Relaxed structures from a DFT study of Al on Hf's site next to a vacancy of O in HfZrO4 (Pc)

They can include metastable forms and reference structures, such as a clean host or a free molecule. Learned potentials proposed many of the starting structures, and made any amorphous part.

A periodic cell (AlHf23O95Zr24, charge +1), relaxed in HSE06:
143
Lattice="-5.2703 -10.0914 5.0721 -5.2277 5.0457 -10.1443 5.2845 -5.0457 -10.1443" pbc="T T T"
Zr -0.04 -1.083 -17.901
O -1.473 -4.948 -16.6
O -1.348 -0.15 -16.445
O -3.184 -2.827 -15.964
O 1.637 -2.832 -15.846
Hf -2.36 -6.177 -15.233
Hf -2.597 -1.114 -15.104
Al 0.612 -4.088 -14.857
O -0.93 -4.874 -14.107
O -3.702 -5.165 -13.948
O -3.838 -0.133 -13.88
O -1.2 0.181 -13.94
O -4.453 -2.791 -13.467
O -1.817 -2.209 -13.519
O -4.487 -7.881 -13.44
O -1.864 -7.183 -13.401
O 0.755 -2.915 -13.376
Zr -2.719 -8.859 -12.663
Zr -5.368 -6.235 -12.662
Zr -0.083 -6.217 -12.678
Zr -2.71 -3.832 -12.677
Zr -0.11 -1.218 -12.668
Zr 2.575 -3.823 -12.578
Zr -2.741 1.221 -12.627
O -1.374 -4.868 -11.453
O -4.038 -10.282 -11.423
O -1.412 -9.927 -11.396
O -4.012 -5.226 -11.401
O 3.889 -4.88 -11.362
O -4.02 -0.186 -11.35
O -1.387 0.166 -11.391
O 1.252 -5.228 -11.342
O -3.335 -7.905 -10.866
O -5.991 -7.338 -10.928
O -0.709 -7.25 -10.888
O -3.319 -2.837 -10.907
O -5.977 -2.223 -10.906
O -0.712 -2.207 -10.88
O -3.326 2.208 -10.861
O 1.935 -2.835 -10.83
Hf -2.422 -6.219 -10.156
Hf -2.472 -11.293 -10.138
Hf -5.061 -8.944 -10.117
Hf 0.181 -8.917 -10.143
Hf 2.817 -6.238 -10.112
Hf -5.046 -3.861 -10.127
Hf 0.211 -3.861 -10.12
Hf -2.433 -1.159 -10.107
Hf -5.064 1.179 -10.123
O -3.831 -10.293 -8.874
O -1.204 -9.916 -8.886
O -3.796 -5.228 -8.879
O -6.408 -4.887 -8.882
O -1.171 -4.873 -8.9
O 4.093 -4.799 -8.87
O -6.429 0.174 -8.912
O -1.171 0.176 -8.865
O 1.475 -5.218 -8.822
O -3.794 -0.151 -8.788
O -1.907 -12.27 -8.359
O -4.539 -7.925 -8.354
O 0.72 -7.898 -8.358
O -4.515 -2.842 -8.359
O -7.137 -2.195 -8.381
O -7.149 -7.222 -8.333
O -1.911 -7.223 -8.342
O 3.41 -7.214 -8.306
O 0.75 -2.867 -8.31
O -1.882 -2.193 -8.346
O -4.551 2.208 -8.335
Zr -0.135 -11.251 -7.613
Zr -2.768 -8.908 -7.599
Zr 2.497 -8.919 -7.634
Zr -5.38 -6.23 -7.599
Zr -0.143 -6.226 -7.605
Zr -2.773 -3.861 -7.609
Zr 2.495 -3.852 -7.562
Zr -7.998 -3.841 -7.602
Zr -0.143 -1.168 -7.604
Zr -5.396 -1.143 -7.545
Zr -2.845 1.209 -7.497
O -4.026 -10.283 -6.324
O 1.19 -10.235 -6.332
O -1.406 -9.896 -6.329
O -9.264 -5.211 -6.324
O -4.024 -5.234 -6.334
O 1.183 -5.206 -6.285
O -6.643 -4.874 -6.334
O -1.411 -4.861 -6.336
O -1.435 0.178 -6.307
O -4.078 -0.17 -6.171
O -0.738 -12.291 -5.842
O -3.339 -7.899 -5.807
O -5.972 -7.25 -5.789
O -0.68 -7.234 -5.804
O -3.326 -2.862 -5.804
O 1.943 -2.897 -5.759
O -8.59 -2.811 -5.822
O -5.971 -2.234 -5.822
O -0.696 -2.18 -5.802
Hf 0.216 -13.909 -5.1
Hf -2.431 -11.241 -5.053
Hf -5.072 -8.926 -5.058
Hf 0.211 -8.902 -5.065
Hf -7.681 -6.219 -5.067
Hf -2.443 -6.225 -5.074
Hf -5.062 -3.881 -5.072
Hf 0.143 -3.842 -5.045
Hf -2.422 -1.209 -5.044
O -3.8 -10.257 -3.79
O -1.134 -9.919 -3.805
O -9.066 -5.188 -3.82
O -3.821 -5.24 -3.805
O -6.444 -4.867 -3.797
O -1.204 -4.879 -3.801
O -1.138 0.163 -3.772
O -3.678 -0.182 -3.696
O -1.916 -12.269 -3.262
O -4.557 -7.914 -3.263
O -1.907 -7.248 -3.283
O -4.527 -2.855 -3.288
O 0.721 -2.845 -3.257
O -1.883 -2.217 -3.263
O -7.227 -7.223 -3.229
Zr -2.781 -8.899 -2.507
Zr -5.433 -6.246 -2.521
Zr -0.177 -6.229 -2.503
Zr -2.792 -3.876 -2.532
Zr -0.131 -1.181 -2.503
O -1.417 -9.939 -1.253
O -4.072 -5.232 -1.26
O -1.425 -4.868 -1.264
O -4.049 -10.288 -1.243
O -3.387 -7.888 -0.741
O -6.088 -7.301 -0.744
O -3.352 -2.857 -0.72
O -0.717 -2.183 -0.688
Hf -2.459 -11.27 0.016
Hf -5.089 -8.927 0.024
Hf -2.459 -6.226 0.008
O -3.801 -10.256 1.276
O -3.848 -5.234 1.257
O -4.558 -7.897 1.798

A periodic cell (AlHf23O95Zr24, net moment 1 μB), relaxed in HSE06:
143
Lattice="-5.2703 -10.0914 5.0721 -5.2277 5.0457 -10.1443 5.2845 -5.0457 -10.1443" pbc="T T T"
Zr -0.115 -1.232 -17.685
O -1.366 0.125 -16.446
O -0.671 -2.369 -15.936
Hf -2.456 -6.231 -15.216
Hf -2.37 -1.242 -15.196
Al 0.369 -3.721 -15.092
O -1.093 -4.8 -14.239
O -3.775 -0.196 -13.952
O -3.799 -5.213 -13.946
O -1.138 0.158 -13.937
O -4.508 -7.895 -13.412
O -1.889 -7.172 -13.411
O -4.53 -2.856 -13.425
O 0.732 -2.865 -13.435
O -1.894 -2.157 -13.373
Zr -0.114 -6.135 -12.807
Zr -2.749 -8.889 -12.67
Zr -5.387 -6.23 -12.67
Zr 2.514 -3.858 -12.687
Zr -2.754 -3.842 -12.71
Zr -0.097 -1.198 -12.661
Zr -2.744 1.164 -12.674
O -1.36 -4.844 -11.51
O -4.014 -10.266 -11.389
O -1.388 -9.902 -11.398
O -4.003 -5.23 -11.412
O 1.252 -5.23 -11.441
O 3.881 -4.861 -11.39
O -4.012 -0.186 -11.388
O -1.38 0.189 -11.388
O -3.321 -7.896 -10.865
O -5.956 -7.254 -10.875
O -0.684 -7.216 -10.912
O -3.316 -2.856 -10.887
O 1.936 -2.847 -10.885
O -5.953 -2.199 -10.87
O -0.684 -2.183 -10.853
O -3.331 2.189 -10.881
Hf 0.179 -8.891 -10.159
Hf -2.402 -6.215 -10.189
Hf 0.218 -3.868 -10.163
Hf -2.431 -11.255 -10.128
Hf -5.053 -8.917 -10.123
Hf 2.836 -6.219 -10.141
Hf -5.05 -3.879 -10.145
Hf -2.423 -1.17 -10.128
Hf -5.051 1.172 -10.119
O -3.788 -10.258 -8.861
O -1.167 -9.902 -8.869
O -3.796 -5.238 -8.887
O 1.448 -5.224 -8.894
O -6.422 -4.887 -8.871
O -1.179 -4.862 -8.924
O -1.17 0.171 -8.856
O 4.086 -4.878 -8.848
O -3.799 -0.189 -8.839
O -6.436 0.217 -8.747
O -1.897 -7.22 -8.368
O -4.531 -2.879 -8.365
O -7.156 -2.203 -8.359
O -4.518 2.228 -8.399
O -1.889 -12.261 -8.329
O -4.532 -7.912 -8.327
O 0.72 -7.916 -8.329
O -7.152 -7.241 -8.339
O 3.337 -7.212 -8.332
O 0.728 -2.874 -8.341
O -1.902 -2.196 -8.35
Zr -0.135 -11.273 -7.601
Zr -2.757 -8.892 -7.596
Zr 2.46 -8.893 -7.625
Zr -5.39 -6.233 -7.588
Zr -0.146 -6.214 -7.616
Zr -8.017 -3.869 -7.595
Zr -2.776 -3.869 -7.629
Zr 2.497 -3.883 -7.595
Zr -5.376 -1.203 -7.566
Zr -0.159 -1.2 -7.592
Zr -2.86 1.208 -7.517
O -4.014 -10.268 -6.318
O 1.255 -10.282 -6.327
O -1.386 -9.904 -6.325
O 1.235 -5.25 -6.34
O -9.28 -5.243 -6.316
O -4.026 -5.197 -6.327
O -6.654 -4.859 -6.318
O -1.404 -4.859 -6.341
O -4.392 0.09 -6.322
O -1.503 0.133 -6.307
O -3.403 -2.756 -5.88
O -0.7 -12.278 -5.786
O -3.339 -7.884 -5.798
O 1.935 -7.947 -5.786
O -5.966 -7.23 -5.774
O -0.708 -7.234 -5.807
O -8.601 -2.877 -5.796
O 1.924 -2.864 -5.801
O -6.007 -2.15 -5.798
O -0.712 -2.213 -5.778
O -3.358 2.217 -5.727
Hf 0.18 -13.975 -5.05
Hf -2.438 -11.267 -5.062
Hf -5.081 -8.926 -5.052
Hf 0.175 -8.918 -5.071
Hf -2.443 -6.218 -5.061
Hf -5.081 -3.851 -5.07
Hf 0.204 -3.891 -5.067
Hf -7.711 -6.232 -5.045
Hf -2.441 -1.207 -5.004
O -3.816 -10.271 -3.792
O -1.195 -9.911 -3.797
O -9.064 -5.202 -3.788
O -3.821 -5.194 -3.811
O -1.187 -4.865 -3.786
O -6.443 -4.847 -3.795
O -3.794 -0.123 -3.848
O -1.165 0.168 -3.78
O -1.92 -12.283 -3.267
O -4.547 -7.902 -3.267
O -1.927 -7.221 -3.264
O 0.72 -2.875 -3.274
O -4.52 -2.814 -3.308
O -1.91 -2.189 -3.253
O -7.2 -7.222 -3.233
Zr -2.792 -8.907 -2.524
Zr -5.425 -6.234 -2.528
Zr -0.151 -6.231 -2.517
Zr -2.787 -3.871 -2.501
Zr -0.127 -1.198 -2.512
O -1.427 -9.919 -1.252
O -4.057 -5.219 -1.267
O -4.078 -10.263 -1.248
O -1.417 -4.868 -1.208
O -3.36 -7.893 -0.722
O -5.988 -7.251 -0.729
O -3.346 -2.862 -0.708
O -0.728 -2.208 -0.728
Hf -2.457 -11.278 0.015
Hf -5.097 -8.913 0.021
Hf -2.463 -6.242 0.029
O -3.82 -10.274 1.278
O -3.839 -5.224 1.262
O -4.556 -7.911 1.8

A periodic cell (AlHf23O95Zr24, charge -1), relaxed in HSE06:
143
Lattice="-5.2703 -10.0914 5.0721 -5.2277 5.0457 -10.1443 5.2845 -5.0457 -10.1443" pbc="T T T"
Zr -0.116 -1.24 -17.682
O -1.368 0.122 -16.444
O -3.285 -2.91 -15.905
O -0.662 -2.364 -15.922
Hf -2.43 -6.175 -15.299
Hf -2.373 -1.253 -15.196
Al 0.363 -3.73 -15.082
O -1.084 -4.783 -14.196
O -3.792 -5.21 -13.955
O -3.778 -0.195 -13.958
O -1.138 0.158 -13.935
O -4.512 -7.896 -13.409
O -1.875 -7.173 -13.404
O -4.527 -2.858 -13.418
O 0.735 -2.862 -13.432
O -1.899 -2.152 -13.36
Zr -0.126 -6.147 -12.798
Zr -2.737 -8.867 -12.675
Zr -5.375 -6.223 -12.673
Zr -2.75 -3.856 -12.717
Zr 2.512 -3.863 -12.674
Zr -0.101 -1.202 -12.659
Zr -2.745 1.161 -12.68
O -1.365 -4.846 -11.496
O -4.015 -10.264 -11.388
O -1.388 -9.901 -11.4
O -4.006 -5.223 -11.409
O 1.247 -5.232 -11.427
O 3.879 -4.868 -11.384
O -4.009 -0.192 -11.394
O -1.384 0.189 -11.386
O -3.323 -7.893 -10.862
O -5.956 -7.258 -10.881
O -0.684 -7.217 -10.893
O -3.312 -2.859 -10.87
O 1.931 -2.846 -10.88
O -5.953 -2.202 -10.895
O -3.324 2.191 -10.887
O -0.682 -2.183 -10.846
Hf -2.406 -6.211 -10.181
Hf 0.214 -3.874 -10.158
Hf -2.435 -11.254 -10.133
Hf -5.054 -8.921 -10.128
Hf 0.192 -8.884 -10.137
Hf 2.844 -6.234 -10.12
Hf -5.052 -3.859 -10.124
Hf -2.428 -1.171 -10.122
Hf -5.043 1.165 -10.127
O -3.79 -10.259 -8.861
O -1.17 -9.905 -8.869
O -3.798 -5.243 -8.884
O 1.456 -5.219 -8.889
O -6.422 -4.907 -8.878
O -1.177 -4.866 -8.92
O -1.165 0.171 -8.854
O 4.095 -4.88 -8.844
O -3.794 -0.171 -8.844
O -6.429 0.217 -8.8
O -1.914 -7.218 -8.359
O -7.154 -2.243 -8.414
O -4.514 2.224 -8.396
O -1.899 -12.263 -8.329
O -4.539 -7.917 -8.327
O 0.701 -7.921 -8.323
O -7.156 -7.249 -8.344
O 3.348 -7.225 -8.318
O -4.553 -2.889 -8.337
O 0.728 -2.875 -8.336
O -1.906 -2.189 -8.339
Zr -0.14 -11.275 -7.604
Zr 2.526 -8.977 -7.59
Zr -2.761 -8.894 -7.596
Zr -5.393 -6.235 -7.591
Zr -0.137 -6.232 -7.621
Zr -8.019 -3.86 -7.601
Zr -2.793 -3.86 -7.626
Zr 2.502 -3.884 -7.592
Zr -0.155 -1.201 -7.591
Zr -5.429 -1.15 -7.511
Zr -2.846 1.207 -7.525
O -4.023 -10.268 -6.317
O 1.207 -10.273 -6.324
O -1.403 -9.906 -6.325
O 1.234 -5.253 -6.341
O -9.285 -5.244 -6.317
O -4.028 -5.208 -6.326
O -6.658 -4.864 -6.322
O -1.406 -4.854 -6.343
O -4.307 0.049 -6.282
O -1.481 0.146 -6.308
O -3.381 -2.782 -5.851
O -0.71 -12.285 -5.789
O -3.341 -7.886 -5.797
O -5.966 -7.233 -5.777
O -0.709 -7.231 -5.806
O -8.605 -2.858 -5.82
O 1.923 -2.867 -5.801
O -5.993 -2.176 -5.771
O -0.71 -2.202 -5.777
O -3.361 2.22 -5.734
Hf 0.191 -13.97 -5.051
Hf -2.439 -11.268 -5.061
Hf -5.082 -8.924 -5.053
Hf 0.177 -8.913 -5.072
Hf -2.443 -6.213 -5.072
Hf -5.079 -3.858 -5.065
Hf 0.197 -3.889 -5.077
Hf -7.711 -6.229 -5.047
Hf -2.459 -1.186 -5.019
O -3.813 -10.27 -3.793
O -1.192 -9.913 -3.798
O -9.052 -5.194 -3.792
O -3.815 -5.205 -3.806
O -6.436 -4.854 -3.796
O -1.189 -4.864 -3.799
O -3.794 -0.129 -3.823
O -1.171 0.171 -3.783
O -1.919 -12.283 -3.266
O -4.549 -7.904 -3.267
O -1.924 -7.224 -3.276
O 0.714 -2.879 -3.274
O -4.518 -2.826 -3.297
O -1.914 -2.182 -3.26
O -7.193 -7.223 -3.238
Zr -2.787 -8.906 -2.526
Zr -5.42 -6.229 -2.522
Zr -0.151 -6.23 -2.53
Zr -2.787 -3.864 -2.508
Zr -0.135 -1.198 -2.516
O -4.07 -10.268 -1.251
O -1.428 -9.919 -1.255
O -4.052 -5.216 -1.262
O -1.41 -4.868 -1.232
O -3.367 -7.891 -0.738
O -5.989 -7.249 -0.727
O -3.34 -2.862 -0.708
O -0.723 -2.211 -0.731
Hf -2.454 -11.277 0.01
Hf -5.098 -8.916 0.016
Hf -2.457 -6.241 0.014
O -3.823 -10.276 1.274
O -3.831 -5.244 1.267
O -4.568 -7.917 1.796

A periodic cell (AlHf23O95Zr24, charge +1), relaxed in DD-r2SCAN (20.5% exact exchange):
143
Lattice="-5.2573 -10.0683 5.0593 -5.2122 5.0342 -10.1186 5.2723 -5.0342 -10.1186" pbc="T T T"
Zr -0.035 -1.089 -17.85
O -1.459 -4.931 -16.55
O -1.334 -0.146 -16.395
O -3.173 -2.826 -15.909
O 1.627 -2.824 -15.795
Hf -2.355 -6.163 -15.193
Hf -2.586 -1.112 -15.064
Al 0.602 -4.077 -14.817
O -0.94 -4.851 -14.065
O -3.702 -5.166 -13.913
O -1.202 0.188 -13.902
O -3.833 -0.143 -13.847
O -1.816 -2.196 -13.472
O -4.481 -7.875 -13.394
O -1.866 -7.155 -13.354
O -4.445 -2.799 -13.421
O 0.748 -2.92 -13.33
Zr -2.709 -8.842 -12.629
Zr -5.349 -6.219 -12.631
Zr -0.081 -6.203 -12.642
Zr -2.697 -3.832 -12.648
Zr -0.106 -1.215 -12.631
Zr -2.731 1.215 -12.594
Zr 2.569 -3.819 -12.545
O -4.016 -10.26 -11.393
O -1.397 -9.903 -11.364
O -3.99 -5.22 -11.371
O -1.359 -4.854 -11.417
O -1.374 0.167 -11.357
O 1.259 -5.221 -11.311
O 3.888 -4.867 -11.328
O -4 -0.191 -11.321
O -5.972 -7.319 -10.889
O -3.305 -2.837 -10.867
O -5.956 -2.216 -10.864
O -3.322 -7.892 -10.822
O -0.703 -7.231 -10.845
O 1.934 -2.833 -10.789
O -0.704 -2.199 -10.834
O -3.313 2.197 -10.82
Hf -2.466 -11.266 -10.111
Hf -5.048 -8.928 -10.09
Hf 0.181 -8.902 -10.114
Hf -2.416 -6.205 -10.126
Hf 2.812 -6.223 -10.083
Hf -5.03 -3.856 -10.101
Hf 0.212 -3.856 -10.091
Hf -2.427 -1.158 -10.079
Hf -5.05 1.17 -10.097
O -3.829 -10.279 -8.852
O -1.208 -9.888 -8.863
O -3.793 -5.225 -8.857
O -6.398 -4.869 -8.859
O -1.174 -4.855 -8.875
O -6.418 0.179 -8.888
O 1.466 -5.214 -8.8
O 4.078 -4.786 -8.843
O -3.79 -0.161 -8.769
O -1.179 0.186 -8.837
O -1.91 -12.234 -8.326
O -4.534 -7.918 -8.321
O 0.71 -7.893 -8.323
O -7.138 -7.196 -8.299
O -1.913 -7.197 -8.307
O 3.394 -7.191 -8.273
O 0.742 -2.872 -8.275
O -4.51 -2.848 -8.326
O -7.125 -2.181 -8.347
O -1.884 -2.178 -8.311
O -4.543 2.189 -8.307
Zr -0.135 -11.227 -7.59
Zr -2.76 -8.89 -7.578
Zr 2.492 -8.902 -7.612
Zr -5.364 -6.216 -7.577
Zr -0.141 -6.212 -7.583
Zr -2.764 -3.855 -7.587
Zr -7.976 -3.837 -7.581
Zr -0.142 -1.166 -7.582
Zr 2.493 -3.846 -7.538
Zr -5.38 -1.141 -7.524
Zr -2.834 1.2 -7.48
O -4.007 -10.263 -6.305
O 1.195 -10.218 -6.312
O -1.394 -9.87 -6.31
O -9.231 -5.204 -6.305
O -4.005 -5.226 -6.314
O 1.188 -5.198 -6.267
O -6.618 -4.86 -6.314
O -1.399 -4.847 -6.315
O -1.424 0.179 -6.285
O -4.06 -0.171 -6.154
O -0.733 -12.26 -5.811
O -3.328 -7.885 -5.776
O -5.952 -7.231 -5.759
O -0.675 -7.214 -5.773
O -3.315 -2.86 -5.774
O -8.564 -2.81 -5.794
O -5.952 -2.226 -5.791
O -0.691 -2.172 -5.77
O 1.941 -2.895 -5.728
Hf 0.215 -13.883 -5.083
Hf 0.209 -8.886 -5.051
Hf -7.662 -6.204 -5.053
Hf -2.437 -6.21 -5.058
Hf -5.05 -3.875 -5.057
Hf -2.426 -11.215 -5.038
Hf -5.061 -8.909 -5.042
Hf 0.142 -3.837 -5.03
Hf -2.418 -1.204 -5.026
O -3.8 -10.243 -3.781
O -1.141 -9.888 -3.795
O -9.047 -5.184 -3.812
O -3.819 -5.237 -3.795
O -1.208 -4.862 -3.791
O -6.435 -4.849 -3.787
O -1.146 0.17 -3.76
O -3.682 -0.186 -3.69
O -1.91 -7.222 -3.262
O -4.524 -2.86 -3.267
O -1.918 -12.232 -3.242
O -4.552 -7.908 -3.242
O -7.216 -7.197 -3.21
O 0.71 -2.853 -3.235
O -1.887 -2.201 -3.241
Zr -2.773 -8.884 -2.499
Zr -5.418 -6.231 -2.513
Zr -0.175 -6.217 -2.495
Zr -2.783 -3.87 -2.522
Zr -0.131 -1.178 -2.495
O -4.053 -5.226 -1.253
O -1.413 -4.855 -1.257
O -4.03 -10.27 -1.237
O -1.404 -9.914 -1.246
O -3.376 -7.876 -0.724
O -6.072 -7.285 -0.729
O -3.34 -2.857 -0.701
O -0.711 -2.176 -0.67
Hf -2.453 -11.244 0.018
Hf -5.077 -8.911 0.026
Hf -2.454 -6.211 0.011
O -3.801 -10.243 1.273
O -3.846 -5.231 1.255
O -4.555 -7.892 1.805

A periodic cell (AlHf23O95Zr24, net moment 1 μB), relaxed in DD-r2SCAN (20.5% exact exchange):
143
Lattice="-5.2573 -10.0683 5.0593 -5.2122 5.0342 -10.1186 5.2723 -5.0342 -10.1186" pbc="T T T"
Zr -0.108 -1.226 -17.643
O -1.351 0.128 -16.403
O -0.665 -2.369 -15.89
Hf -2.448 -6.213 -15.179
Hf -2.362 -1.234 -15.158
Al 0.373 -3.714 -15.047
O -1.094 -4.778 -14.204
O -3.795 -5.208 -13.914
O -3.771 -0.202 -13.919
O -1.14 0.166 -13.904
O -4.502 -7.887 -13.367
O -1.89 -7.142 -13.365
O -4.523 -2.861 -13.378
O 0.725 -2.866 -13.39
O -1.894 -2.14 -13.331
Zr -0.109 -6.121 -12.77
Zr -2.74 -3.836 -12.682
Zr 2.511 -3.847 -12.652
Zr -2.739 -8.868 -12.638
Zr -5.369 -6.213 -12.639
Zr -0.093 -1.191 -12.628
Zr -2.734 1.162 -12.643
O -1.345 -4.827 -11.478
O -3.993 -10.245 -11.359
O -1.374 -9.875 -11.369
O -3.981 -5.221 -11.385
O 1.259 -5.222 -11.408
O 3.88 -4.846 -11.36
O -3.991 -0.188 -11.358
O -1.367 0.193 -11.359
O -0.677 -7.195 -10.87
O -3.307 -7.881 -10.824
O -5.936 -7.233 -10.836
O -3.301 -2.853 -10.848
O 1.935 -2.843 -10.843
O -5.932 -2.189 -10.83
O -0.676 -2.172 -10.812
O -3.317 2.182 -10.842
Hf -2.395 -6.197 -10.162
Hf -2.423 -11.227 -10.103
Hf -5.038 -8.898 -10.098
Hf 0.182 -8.872 -10.129
Hf 2.829 -6.202 -10.115
Hf -5.035 -3.872 -10.122
Hf 0.218 -3.86 -10.136
Hf -2.416 -1.165 -10.102
Hf -5.036 1.168 -10.093
O -3.793 -5.233 -8.867
O 1.439 -5.218 -8.872
O -6.411 -4.866 -8.852
O -1.182 -4.843 -8.902
O -3.784 -10.241 -8.84
O -1.168 -9.871 -8.848
O 4.069 -4.859 -8.828
O -3.793 -0.195 -8.817
O -1.176 0.183 -8.833
O -6.418 0.221 -8.727
O -4.509 2.214 -8.37
O -1.892 -12.219 -8.297
O -4.527 -7.903 -8.296
O 0.714 -7.906 -8.295
O -7.14 -7.212 -8.309
O -1.898 -7.192 -8.336
O 3.324 -7.185 -8.302
O -4.526 -2.881 -8.336
O 0.719 -2.878 -8.308
O -7.143 -2.187 -8.325
O -1.903 -2.179 -8.319
Zr -0.132 -11.244 -7.582
Zr -2.748 -8.872 -7.577
Zr 2.462 -8.874 -7.596
Zr -5.374 -6.215 -7.57
Zr -0.142 -6.198 -7.596
Zr -7.995 -3.861 -7.577
Zr -2.765 -3.861 -7.611
Zr 2.493 -3.874 -7.574
Zr -0.156 -1.194 -7.573
Zr -5.357 -1.202 -7.544
Zr -2.845 1.205 -7.501
O 1.256 -10.259 -6.309
O -3.996 -10.245 -6.301
O -1.375 -9.877 -6.308
O -9.248 -5.234 -6.3
O -4.006 -5.188 -6.31
O 1.242 -5.241 -6.321
O -6.628 -4.843 -6.302
O -1.391 -4.841 -6.323
O -4.356 0.076 -6.294
O -1.485 0.141 -6.289
O -3.392 -2.751 -5.857
O -0.695 -12.245 -5.759
O -3.328 -7.868 -5.77
O 1.931 -7.93 -5.756
O -0.704 -7.211 -5.779
O -8.575 -2.872 -5.77
O 1.922 -2.86 -5.773
O -0.709 -2.201 -5.751
O -5.988 -2.143 -5.77
O -5.946 -7.208 -5.747
O -3.345 2.208 -5.698
Hf 0.172 -8.897 -5.057
Hf 0.201 -3.881 -5.055
Hf -5.067 -3.844 -5.057
Hf 0.18 -13.944 -5.038
Hf -2.433 -11.237 -5.048
Hf -5.068 -8.904 -5.039
Hf -7.691 -6.214 -5.033
Hf -2.437 -6.199 -5.048
Hf -2.443 -1.192 -4.998
O -3.814 -10.253 -3.784
O -1.2 -9.88 -3.789
O -9.048 -5.197 -3.78
O -3.818 -5.188 -3.802
O -6.434 -4.826 -3.788
O -1.191 -4.845 -3.779
O -3.792 -0.124 -3.836
O -1.171 0.179 -3.774
O 0.709 -2.879 -3.256
O -4.516 -2.817 -3.289
O -1.922 -12.243 -3.248
O -4.542 -7.893 -3.248
O -7.186 -7.192 -3.215
O -1.928 -7.192 -3.246
O -1.916 -2.169 -3.24
Zr -2.783 -8.886 -2.517
Zr -5.408 -6.214 -2.521
Zr -0.149 -6.214 -2.511
Zr -2.777 -3.86 -2.495
Zr -0.129 -1.192 -2.508
O -4.037 -5.21 -1.26
O -4.057 -10.243 -1.244
O -1.413 -9.891 -1.249
O -1.405 -4.852 -1.204
O -3.347 -7.877 -0.707
O -5.969 -7.229 -0.715
O -3.334 -2.857 -0.694
O -0.724 -2.2 -0.717
Hf -2.452 -11.248 0.014
Hf -5.084 -8.895 0.019
Hf -2.456 -6.223 0.03
O -3.82 -10.257 1.272
O -3.833 -5.216 1.26
O -4.552 -7.901 1.805
